Relaxed structures from a DFT study of these cases:
- an O vacancy near the interface of amorphous HfO2 on amorphous InGaZn4O7
- an O vacancy with added N near the interface of amorphous HfO2 on amorphous InGaZn4O7

They can include metastable forms and reference structures, such as a clean host or a free molecule. Learned potentials proposed many of the starting structures, and made any amorphous part.

A periodic cell (Ga11Hf40In11NO156Zn44, charge +3), relaxed in r2SCAN:
263
Lattice="11 0 0 0 11 0 0 0 26.5684" pbc="T T T"
O 4.417 8.614 0.131
O 10.972 7.108 0.548
O 2.983 6.46 0.643
In 1.488 2.508 0.847
O 6.809 8.972 0.9
O 9.743 9.486 0.861
Zn 0.182 10.775 1.044
Zn 7.347 7.105 1.105
O 6.198 5.539 1.296
Zn 5.911 1.808 1.441
Zn 2.878 8.36 1.411
O 1.318 4.469 1.49
O 1.888 9.959 1.47
O 5.194 10.988 1.512
In 8.022 10.519 1.568
Zn 4.434 5.96 1.937
O 10.864 1.564 2.003
Zn 3.348 0.054 2.143
Zn 10.191 7.91 2.174
O 7.798 1.446 2.295
O 2.639 1.846 2.477
Zn 5.571 9.164 2.478
O 5.38 3.266 2.571
Ga 9.305 2.358 2.747
O 8.9 4.12 2.663
Zn 6.929 4.361 2.686
O 8.441 7.24 2.775
O 4.301 7.791 2.809
Zn 1.486 5.164 3.242
O 3.46 5.431 3.626
O 7.083 9.958 3.574
Zn 0.989 1.829 3.692
In 3.735 3.203 3.746
O 0.114 6.476 3.666
O 10.277 9.144 3.913
O 4.03 10.526 3.984
In 9.053 5.683 4.111
Zn 5.812 0.226 4.372
Zn 8.206 8.618 4.369
O 9.96 1.863 4.486
O 1.726 3.499 4.461
Ga 3.72 7.104 4.484
O 7.087 4.877 4.62
O 2.223 8.302 4.563
Zn 10.14 10.925 4.655
Ga 0.428 7.923 4.768
O 1.295 0.278 5.047
O 5.048 2.037 5.024
Ga 2.75 10.005 5.125
Zn 6.363 3.357 5.452
O 8.271 7.188 5.665
O 5.043 7.364 5.724
Zn 0.998 4.628 5.927
O 10.015 4.917 5.872
Zn 9.54 3.022 6.072
Zn 6.532 6.132 6.089
O 8.963 10.484 6.13
O 2.264 5.987 6.42
O 6.025 10.832 6.394
Ga 1.227 1.324 6.59
O 0.095 7.921 6.574
Zn 5.364 8.982 6.725
Zn 4.703 1.3 6.769
O 7.749 2.425 6.752
Ga 7.692 0.515 6.928
O 0.413 2.906 6.937
O 5.359 4.471 6.896
O 3.292 9.499 6.851
In 9.456 6.539 7.303
Zn 10.185 9.539 7.297
O 2.887 1.159 7.386
Zn 3.714 5.254 7.433
Zn 1.944 7.556 7.585
O 0.377 0.104 7.726
O 7.612 5.529 8.01
In 6.616 3.636 8.409
O 6.355 8.32 8.354
Ga 2.603 10.432 8.375
O 5.241 2.011 8.547
O 7.727 0.261 8.747
Zn 0.651 3.863 8.684
O 10.716 5.568 8.715
O 9.41 8.369 8.711
O 3.578 6.826 8.84
O 2.601 4.076 8.989
O 1.616 8.942 8.963
Zn 3.348 2.302 9.188
Ga 0.269 0.896 9.4
Zn 4.607 8.355 9.393
O 4.21 10.246 9.516
Zn 5.792 0.499 9.588
In 6.677 6.468 9.629
O 10.637 2.549 9.74
O 2.072 0.776 9.82
In 7.716 9.322 9.758
O 5.367 4.857 10.151
In 10.932 8.861 10.216
Zn 8.299 1.334 10.384
O 7.37 3.078 10.41
In 3.328 5.497 10.432
Ga 10.267 5.893 10.431
O 10.179 10.82 10.352
O 8.421 6.124 10.85
O 5.976 8.071 10.883
O 0.518 7.07 11.133
O 6.929 10.943 11.094
O 4.122 1.928 11.176
Zn 5.605 3.276 11.403
O 8.949 8.854 11.445
In 3.334 10.896 11.364
Zn 8.419 4.269 11.573
Zn 10.785 2.615 11.681
O 10.433 4.529 11.689
O 1.642 9.794 11.937
O 2.338 4.633 12.149
O 3.746 6.91 12.129
Zn 2.072 7.936 12.148
O 9.146 1.562 12.225
Zn 2.736 2.752 12.227
Zn 9.46 10.593 12.189
Zn 8.324 7.394 12.498
Ga 5.164 8.043 12.616
O 4.647 9.943 12.78
O 1.065 1.925 12.895
Zn 6.505 10.707 12.944
Zn 0.565 5.563 12.976
O 5.095 3.973 13.236
O 6.59 7.083 13.387
O 8.163 4.101 13.489
Zn 3.602 5.322 13.513
O 6.621 1.571 13.694
Ga 8.339 2.289 13.743
Zn 1.052 10.536 13.662
Zn 6.506 5.135 13.788
O 9.601 6.65 13.769
O 1.437 7.194 13.801
O 10.173 9.907 13.853
O 3.345 1.979 14.071
Zn 10.727 8.089 14.395
O 7.182 9.586 14.425
N 10.842 4.716 14.719
O 4.543 8.096 14.685
Hf 5.121 2.278 14.817
Zn 4.214 10.117 14.838
Hf 1.547 2.217 14.913
O 2.312 9.649 14.915
O 9.249 1.473 15.104
O 10.904 3.555 15.112
O 0.84 0.572 15.448
O 3.059 5.594 15.35
Hf 8.778 10.429 15.382
Hf 2.595 7.598 15.487
O 6.968 5.794 15.577
Hf 9.013 5.763 15.55
Hf 6.445 7.804 15.598
O 4.891 0.591 15.937
O 8.563 7.809 16.047
O 5.098 3.729 16.114
O 0.68 7.896 16.194
O 8.293 3.93 16.28
O 7.597 0.508 16.622
O 2.022 3.168 16.611
O 10.151 9.823 16.632
Hf 1.312 10.156 16.902
O 5.244 6.569 17.059
O 5.936 9.073 17.058
Hf 8.816 2.191 17.167
Hf 3.388 4.616 17.172
O 2.926 8.778 17.197
O 9.982 5.949 17.295
Hf 6.585 4.681 17.45
Hf 10.2 7.941 17.633
Hf 5.915 0.039 17.745
O 1.959 0.685 17.923
O 10.318 3.471 18.104
O 10.164 0.992 18.205
O 2.871 6.24 18.232
O 7.278 2.817 18.303
Hf 4.399 7.886 18.319
Hf 0.921 2.265 18.522
O 4.882 4.276 18.542
O 7.686 5.8 18.687
O 0.375 9.42 18.67
O 8.756 8.652 18.886
O 4.726 9.864 18.984
O 7.46 0.183 19.093
O 2.323 3.806 19.088
O 5.101 1.474 19.195
Hf 9.536 5.047 19.239
O 0.343 6.957 19.372
Hf 9.387 10.595 19.552
O 5.686 7.411 19.853
Hf 4.19 3.211 20.124
Hf 1.843 5.664 20.082
Hf 7.216 1.946 20.344
Hf 7.685 7.73 20.337
O 8.648 3.613 20.373
Hf 1.116 8.768 20.424
O 0.652 1.975 20.482
O 2.873 7.578 20.479
O 2.41 10.335 20.529
Hf 4.367 10.965 20.573
O 10.98 4.672 20.708
O 9.021 1.121 20.804
O 8.997 6.393 20.909
O 5.911 3.405 21.089
O 10.898 10.34 21.051
O 3.335 1.666 21.186
O 3.535 4.947 21.157
O 8.395 9.503 21.269
O 6.158 0.533 21.461
Hf 10.03 2.728 21.585
Hf 4.721 7.404 21.694
Hf 1.595 0.696 21.858
O 4.709 9.458 21.914
O 10.962 7.994 22.081
O 6.723 8.009 22.187
O 1.431 5.982 22.271
Hf 10.219 5.913 22.489
O 7.878 2.531 22.626
O 5.748 5.875 22.61
Hf 9.888 9.857 22.845
Hf 6.573 10.063 22.776
O 10.848 1.169 22.923
O 1.736 3.273 22.953
Hf 6.562 4.071 22.961
O 1.694 9.709 22.978
Hf 2.966 4.69 23.144
O 10.309 3.96 23.188
O 3.563 7.278 23.346
O 8.282 5.499 23.414
Hf 1.529 7.708 23.506
O 8.296 10.898 23.542
O 4.635 3.483 23.611
O 2.367 1.002 23.783
O 8.84 8.276 23.793
Hf 7.124 7.075 24.112
O 5.745 0.573 24.226
Hf 0.566 2.468 24.494
O 10.943 6.703 24.47
O 6.044 8.875 24.517
Hf 7.779 1.508 24.663
O 10.826 9.642 24.71
O 2.442 5.7 24.842
Hf 4.081 1.896 24.858
O 7.212 3.58 24.943
Zn 9.165 4.144 24.904
Hf 1.873 10.433 25.009
O 9.569 2.094 25.087
O 5.608 6.096 25.233
O 2.173 8.416 25.301
Hf 3.934 7.164 25.465
O 2.425 2.92 25.589
O 0.008 4.096 25.739
Hf 9.858 8.099 25.655
O 3.683 0.037 25.765
O 8.204 6.985 25.91
O 0.836 0.878 26.04
Hf 5.578 10.187 26.074
O 7.324 0.375 26.296
Zn 5.944 4.396 26.255
O 5.162 2.593 26.361
Hf 1.113 5.629 26.423

A periodic cell (Ga11Hf40In11NO156Zn44, charge +3, net moment 2 μB), relaxed in HSE06:
263
Lattice="11 0 0 0 11 0 0 0 26.5684" pbc="T T T"
O 4.413 8.614 0.095
O 10.965 7.105 0.537
O 2.974 6.462 0.619
In 1.499 2.507 0.846
O 6.804 8.967 0.885
O 9.739 9.486 0.865
Zn 0.181 10.781 1.038
Zn 7.344 7.093 1.091
O 6.184 5.532 1.293
Zn 5.914 1.798 1.421
Zn 2.873 8.37 1.364
O 1.322 4.466 1.467
O 1.884 9.965 1.47
In 8.012 10.509 1.541
O 5.184 10.982 1.49
Zn 4.42 5.973 1.922
O 10.881 1.574 1.994
Zn 3.343 0.061 2.147
Zn 10.192 7.899 2.174
O 7.821 1.424 2.264
O 2.642 1.856 2.47
Zn 5.57 9.178 2.458
O 5.384 3.237 2.575
Ga 9.313 2.344 2.731
O 8.895 4.101 2.663
Zn 6.919 4.353 2.682
O 8.448 7.208 2.766
O 4.288 7.809 2.778
Zn 1.498 5.158 3.222
O 3.47 5.443 3.624
O 7.088 9.944 3.561
Zn 0.994 1.828 3.695
In 3.744 3.196 3.74
O 0.119 6.461 3.674
O 10.279 9.124 3.925
O 4.028 10.52 3.981
In 9.055 5.655 4.102
Zn 8.207 8.579 4.333
Zn 5.81 0.204 4.386
O 1.743 3.501 4.442
Ga 3.74 7.13 4.447
O 9.963 1.847 4.466
O 7.09 4.852 4.611
O 2.226 8.29 4.602
Zn 10.139 10.909 4.671
Ga 0.429 7.903 4.776
O 5.037 2.046 5.038
O 1.305 0.276 5.06
Ga 2.757 10.001 5.132
Zn 6.367 3.348 5.484
O 8.261 7.159 5.659
O 5.052 7.381 5.689
Zn 0.987 4.591 5.918
O 10.003 4.894 5.856
Zn 6.515 6.124 6.044
Zn 9.546 2.994 6.064
O 8.999 10.506 6.175
O 6.053 10.826 6.39
O 2.232 5.921 6.499
Ga 1.24 1.301 6.612
O 0.067 7.885 6.573
Zn 5.37 8.974 6.744
Zn 4.711 1.275 6.776
O 7.759 2.411 6.77
O 3.344 9.546 6.845
O 0.414 2.877 6.939
O 5.399 4.498 6.925
Ga 7.703 0.507 6.955
In 9.447 6.507 7.286
Zn 10.199 9.517 7.323
O 2.897 1.155 7.4
Zn 3.714 5.211 7.474
Zn 1.866 7.444 7.659
O 0.409 0.084 7.756
O 7.666 5.493 8.071
In 6.636 3.625 8.426
O 6.364 8.291 8.38
Ga 2.611 10.396 8.374
O 5.274 1.995 8.55
Zn 0.7 3.844 8.684
O 10.748 5.556 8.686
O 9.421 8.348 8.735
O 7.722 0.231 8.768
O 3.574 6.784 8.902
O 1.6 8.907 8.944
O 2.651 4.035 8.993
Zn 3.378 2.256 9.191
Ga 0.307 0.884 9.426
Zn 4.618 8.312 9.419
O 4.223 10.204 9.522
Zn 5.797 0.48 9.616
In 6.704 6.445 9.644
O 2.108 0.726 9.818
O 10.741 2.547 9.794
In 7.728 9.303 9.764
O 5.413 4.831 10.167
In 10.939 8.865 10.233
Zn 8.313 1.315 10.41
O 7.395 3.054 10.414
Ga 10.254 5.862 10.381
O 10.191 10.822 10.359
In 3.381 5.427 10.459
O 8.437 6.108 10.866
O 5.992 8.029 10.904
O 0.463 7.057 11.142
O 6.964 10.923 11.12
O 4.18 1.847 11.195
Zn 5.63 3.241 11.423
O 8.959 8.852 11.446
In 3.339 10.84 11.353
Zn 8.448 4.24 11.574
Zn 10.863 2.606 11.75
O 10.457 4.532 11.691
O 1.654 9.73 11.886
O 2.406 4.541 12.113
Zn 2.086 7.893 12.139
Zn 2.783 2.674 12.243
O 3.753 6.886 12.159
Zn 9.446 10.599 12.184
O 9.177 1.593 12.258
Zn 8.316 7.401 12.498
Ga 5.161 8.031 12.631
O 1.161 1.672 12.845
O 4.656 9.93 12.782
Zn 0.281 5.83 12.927
Zn 6.495 10.727 12.972
O 5.122 3.963 13.256
O 6.596 7.107 13.418
O 8.163 4.131 13.492
Zn 3.553 5.272 13.52
Zn 1.066 10.631 13.579
O 6.653 1.585 13.733
Ga 8.366 2.332 13.768
Zn 6.512 5.15 13.801
O 9.617 6.693 13.804
O 1.393 7.212 13.805
O 10.187 9.981 13.854
O 3.326 2.073 14.146
O 10.94 3.565 14.421
O 7.237 9.612 14.449
Zn 10.706 8.186 14.466
O 4.548 8.119 14.707
Hf 5.133 2.308 14.832
Hf 1.509 2.25 14.923
N 10.965 4.716 14.879
O 2.271 9.678 14.88
Zn 4.186 10.121 14.857
O 9.26 1.55 15.161
O 3.071 5.632 15.361
Hf 8.799 10.521 15.384
O 0.829 0.618 15.501
Hf 2.58 7.627 15.46
O 6.993 5.805 15.589
Hf 9.025 5.758 15.588
Hf 6.47 7.822 15.604
O 4.883 0.607 15.931
O 5.087 3.746 16.135
O 8.576 7.758 16.08
O 0.684 7.916 16.22
O 8.297 3.953 16.314
O 7.574 0.549 16.622
O 1.94 3.214 16.603
O 10.132 9.817 16.613
Hf 1.301 10.176 16.9
O 5.29 6.593 17.068
O 5.938 9.095 17.055
Hf 8.784 2.209 17.221
Hf 3.354 4.632 17.174
O 2.939 8.803 17.16
O 9.968 5.96 17.345
Hf 6.561 4.72 17.47
Hf 5.904 0.062 17.741
Hf 10.199 7.95 17.653
O 1.953 0.7 17.933
O 10.291 3.469 18.112
O 10.15 0.995 18.208
O 2.884 6.265 18.234
O 7.251 2.866 18.334
Hf 4.416 7.916 18.289
Hf 0.906 2.272 18.513
O 4.853 4.303 18.539
O 7.662 5.828 18.723
O 0.362 9.446 18.666
O 8.749 8.67 18.892
O 4.721 9.883 18.974
O 7.458 0.225 19.083
O 2.311 3.821 19.067
O 5.085 1.485 19.191
Hf 9.504 5.047 19.256
O 0.359 6.999 19.381
Hf 9.37 10.609 19.564
O 5.666 7.44 19.85
Hf 4.174 3.219 20.113
Hf 1.837 5.688 20.078
Hf 7.672 7.73 20.326
Hf 7.201 1.961 20.368
O 8.637 3.619 20.396
Hf 1.104 8.785 20.424
O 0.645 1.987 20.478
O 2.847 7.582 20.512
O 2.404 10.344 20.536
Hf 4.356 10.977 20.567
O 10.971 4.691 20.692
O 9.012 1.136 20.809
O 8.999 6.409 20.901
O 5.887 3.418 21.086
O 10.884 10.349 21.053
O 3.324 1.673 21.175
O 3.502 4.934 21.153
O 8.38 9.512 21.266
O 6.142 0.536 21.453
Hf 10.034 2.729 21.582
Hf 4.709 7.423 21.691
Hf 1.586 0.708 21.855
O 4.708 9.469 21.907
O 10.957 8.002 22.079
O 6.718 8.011 22.173
O 1.413 5.981 22.271
Hf 10.21 5.919 22.482
O 7.832 2.526 22.621
O 5.729 5.888 22.6
Hf 9.88 9.855 22.845
Hf 6.573 10.064 22.76
O 10.843 1.18 22.919
O 1.711 3.265 22.953
Hf 6.539 4.085 22.956
O 1.675 9.717 22.975
Hf 2.937 4.683 23.133
O 10.288 3.97 23.172
O 3.551 7.288 23.34
O 8.264 5.508 23.396
Hf 1.52 7.712 23.497
O 8.289 10.898 23.537
O 4.612 3.495 23.609
O 2.363 1.003 23.774
O 8.836 8.28 23.788
Hf 7.12 7.084 24.103
O 5.74 0.58 24.217
Hf 0.549 2.467 24.499
O 10.936 6.71 24.46
O 6.051 8.887 24.495
Hf 7.761 1.513 24.644
O 10.819 9.641 24.707
Hf 4.071 1.898 24.85
O 2.431 5.704 24.827
O 7.199 3.585 24.927
Zn 9.15 4.144 24.889
Hf 1.867 10.438 24.994
O 9.551 2.104 25.074
O 5.604 6.107 25.221
O 2.163 8.42 25.288
Hf 3.922 7.16 25.444
O 2.414 2.917 25.588
Hf 9.855 8.1 25.649
O 3.679 0.039 25.742
O 10.997 4.102 25.723
O 8.204 6.986 25.896
O 0.832 0.882 26.028
Hf 5.573 10.189 26.057
Zn 5.933 4.4 26.241
O 7.313 0.374 26.281
O 5.153 2.595 26.347
Hf 1.103 5.626 26.407

A periodic cell (Ga11Hf40In11NO156Zn44, charge +2, net moment 1 μB), relaxed in HSE06:
263
Lattice="11 0 0 0 11 0 0 0 26.5684" pbc="T T T"
O 4.424 8.601 0.054
O 10.976 7.114 0.55
O 2.972 6.464 0.597
In 1.53 2.53 0.813
O 6.798 8.97 0.891
O 9.738 9.496 0.898
Zn 0.17 10.805 1.024
Zn 7.344 7.1 1.095
O 6.178 5.539 1.304
Zn 2.871 8.38 1.318
Zn 5.909 1.801 1.423
O 1.34 4.482 1.438
O 1.882 9.975 1.428
In 8.004 10.515 1.549
O 5.189 10.98 1.494
Zn 4.41 5.991 1.912
O 10.889 1.602 1.982
Zn 3.34 0.066 2.121
Zn 10.184 7.91 2.183
O 7.824 1.434 2.265
O 2.648 1.869 2.449
Zn 5.565 9.186 2.461
O 5.399 3.23 2.602
Ga 9.316 2.357 2.726
O 8.892 4.113 2.676
Zn 6.917 4.364 2.695
O 8.439 7.221 2.779
O 4.27 7.826 2.762
Zn 1.486 5.165 3.2
O 3.462 5.456 3.613
O 7.072 9.954 3.571
Zn 0.995 1.838 3.678
In 3.738 3.209 3.735
O 0.112 6.462 3.681
O 10.278 9.128 3.937
O 4.003 10.534 3.973
In 9.041 5.672 4.117
Zn 5.784 0.21 4.392
O 1.733 3.515 4.427
Ga 3.732 7.143 4.437
Zn 8.202 8.603 4.359
O 9.961 1.854 4.465
O 7.078 4.864 4.626
O 2.216 8.299 4.601
Zn 10.134 10.918 4.674
Ga 0.422 7.902 4.787
O 5.012 2.055 5.044
O 1.294 0.29 5.054
Ga 2.742 10.011 5.133
Zn 6.351 3.354 5.49
O 8.254 7.171 5.672
O 5.045 7.393 5.678
Zn 0.975 4.603 5.915
O 9.989 4.903 5.865
Zn 9.53 3.002 6.065
Zn 6.504 6.13 6.07
O 8.954 10.487 6.143
O 6.019 10.837 6.395
O 2.214 5.938 6.495
Ga 1.212 1.307 6.612
O 0.054 7.891 6.582
Zn 4.682 1.294 6.781
O 7.741 2.415 6.762
Zn 5.348 8.975 6.759
O 3.318 9.544 6.847
Ga 7.681 0.51 6.943
O 0.405 2.895 6.934
O 5.364 4.496 6.924
In 9.429 6.512 7.307
Zn 10.158 9.519 7.318
O 2.867 1.154 7.4
Zn 3.688 5.225 7.478
O 0.334 0.106 7.731
Zn 1.87 7.481 7.652
O 7.617 5.516 8.062
In 6.594 3.645 8.446
O 6.338 8.309 8.392
Ga 2.604 10.411 8.384
O 5.236 2.01 8.555
Zn 0.656 3.845 8.7
O 10.692 5.544 8.713
O 9.391 8.353 8.735
O 7.71 0.234 8.751
O 3.558 6.823 8.884
O 1.568 8.941 8.94
O 2.611 4.064 9.01
Zn 3.342 2.284 9.216
Ga 0.257 0.869 9.415
Zn 4.612 8.336 9.456
O 4.187 10.226 9.537
Zn 5.773 0.479 9.584
In 6.692 6.461 9.669
O 2.063 0.747 9.806
O 10.677 2.529 9.776
In 7.712 9.314 9.789
O 5.384 4.846 10.148
In 10.912 8.859 10.24
Zn 8.283 1.305 10.417
O 7.362 3.057 10.426
Ga 10.245 5.867 10.426
O 10.152 10.81 10.366
In 3.361 5.482 10.454
O 8.417 6.087 10.883
O 5.997 8.052 10.923
O 0.488 7.055 11.113
O 6.916 10.931 11.081
O 4.102 1.917 11.204
Zn 5.604 3.265 11.45
In 3.284 10.89 11.371
O 8.949 8.831 11.463
Zn 8.435 4.222 11.591
Zn 10.789 2.564 11.734
O 10.445 4.499 11.685
O 1.596 9.803 11.931
O 2.377 4.636 12.127
O 3.746 6.942 12.115
Zn 2.074 7.97 12.12
Zn 9.469 10.559 12.238
O 9.129 1.536 12.262
Zn 2.711 2.743 12.265
Zn 8.328 7.369 12.531
Ga 5.153 8.064 12.668
O 4.611 9.977 12.76
O 1.098 1.771 12.885
Zn 0.565 5.604 12.904
Zn 6.447 10.774 12.932
O 5.151 4.056 13.249
O 6.584 7.079 13.422
O 8.196 4.057 13.513
Zn 3.598 5.325 13.533
O 6.552 1.64 13.658
O 1.436 7.189 13.745
Zn 1.029 10.739 13.693
Ga 8.32 2.224 13.805
O 9.586 6.59 13.814
Zn 6.566 5.151 13.912
O 10.206 9.896 13.896
O 3.265 2.3 14.162
O 7.172 9.613 14.321
Zn 10.723 8.049 14.378
N 0.439 4.495 14.642
O 4.564 8.147 14.65
Hf 5.084 2.373 14.826
O 10.546 3.504 14.937
O 2.288 9.738 14.887
Zn 4.224 10.139 14.864
Hf 1.416 2.492 14.954
O 9.174 1.374 15.156
Hf 9.291 5.193 15.304
O 3.135 5.691 15.391
Hf 2.593 7.667 15.402
Hf 8.779 10.278 15.442
Hf 6.586 7.824 15.547
O 0.908 0.759 15.56
O 7.324 5.876 15.595
O 4.881 0.668 15.93
O 5.148 3.839 16.097
O 0.695 7.895 16.144
O 8.508 8.28 16.12
O 8.128 3.714 16.194
O 7.594 0.389 16.676
O 2.059 3.211 16.702
O 10.29 9.909 16.698
Hf 1.343 10.198 16.882
O 9.817 5.957 17.043
O 5.427 6.57 17.003
O 5.869 9.111 16.979
O 2.989 8.768 17.113
Hf 8.772 2.071 17.199
Hf 3.426 4.687 17.196
Hf 6.67 4.74 17.412
Hf 10.184 7.927 17.528
Hf 5.885 0.064 17.731
O 1.946 0.666 18.036
O 10.302 3.483 18.017
Hf 4.52 7.933 18.184
O 10.157 1 18.3
O 7.296 2.834 18.336
O 2.996 6.295 18.324
Hf 0.926 2.276 18.5
O 4.939 4.307 18.517
O 0.547 9.207 18.639
O 7.748 5.842 18.731
O 8.838 8.642 18.935
O 4.738 9.878 18.985
O 7.437 0.229 19.118
O 2.337 3.847 19.109
O 5.093 1.495 19.184
Hf 9.621 5.083 19.175
O 0.19 6.635 19.163
Hf 9.322 10.607 19.6
O 5.662 7.418 19.828
Hf 4.207 3.25 20.089
Hf 1.806 5.666 20.099
Hf 7.702 7.67 20.297
Hf 7.232 2.004 20.356
O 8.689 3.631 20.375
O 0.652 2.007 20.475
Hf 1.162 8.886 20.469
Hf 4.402 0.006 20.58
O 2.44 10.394 20.632
O 10.973 4.643 20.747
O 2.722 7.544 20.673
O 9.002 1.139 20.853
O 8.996 6.373 20.941
O 10.87 10.371 21.03
O 5.91 3.44 21.092
O 3.373 1.715 21.171
O 3.501 4.906 21.207
O 8.365 9.512 21.288
O 6.166 0.558 21.474
Hf 10.041 2.754 21.57
Hf 4.723 7.39 21.678
Hf 1.614 0.818 21.883
O 4.766 9.446 21.867
O 10.99 7.947 22.027
O 6.746 7.967 22.151
O 1.399 5.881 22.325
Hf 10.202 5.9 22.496
O 7.841 2.547 22.647
O 5.743 5.884 22.618
Hf 6.652 10.021 22.691
O 1.656 3.093 22.867
Hf 9.952 9.865 22.868
O 10.845 1.138 22.96
Hf 6.523 4.075 22.977
O 1.536 9.703 22.986
Hf 2.863 4.543 23.134
O 10.288 3.945 23.212
O 8.274 5.485 23.449
O 3.6 7.36 23.357
Hf 1.563 7.666 23.447
O 8.322 10.884 23.542
O 4.596 3.466 23.607
O 2.474 0.913 23.762
O 8.893 8.255 23.77
Hf 7.144 7.09 24.102
O 5.742 0.611 24.248
Hf 0.477 2.464 24.52
O 10.975 6.723 24.477
O 6.126 8.916 24.471
Hf 7.755 1.493 24.628
O 2.452 5.686 24.788
O 10.778 9.711 24.788
Hf 4.09 1.86 24.857
Zn 9.113 4.15 24.908
O 7.164 3.557 24.955
Hf 1.858 10.417 24.996
O 9.526 2.108 25.132
O 5.632 6.113 25.229
O 2.144 8.4 25.266
Hf 3.934 7.137 25.42
O 2.38 2.944 25.495
O 10.972 4.123 25.734
Hf 9.877 8.108 25.654
O 3.677 0.027 25.785
O 8.215 7.015 25.908
O 0.851 0.906 26.026
Hf 5.585 10.184 26.041
O 7.311 0.378 26.289
Zn 5.914 4.396 26.257
O 5.082 2.62 26.395
Hf 1.104 5.648 26.371
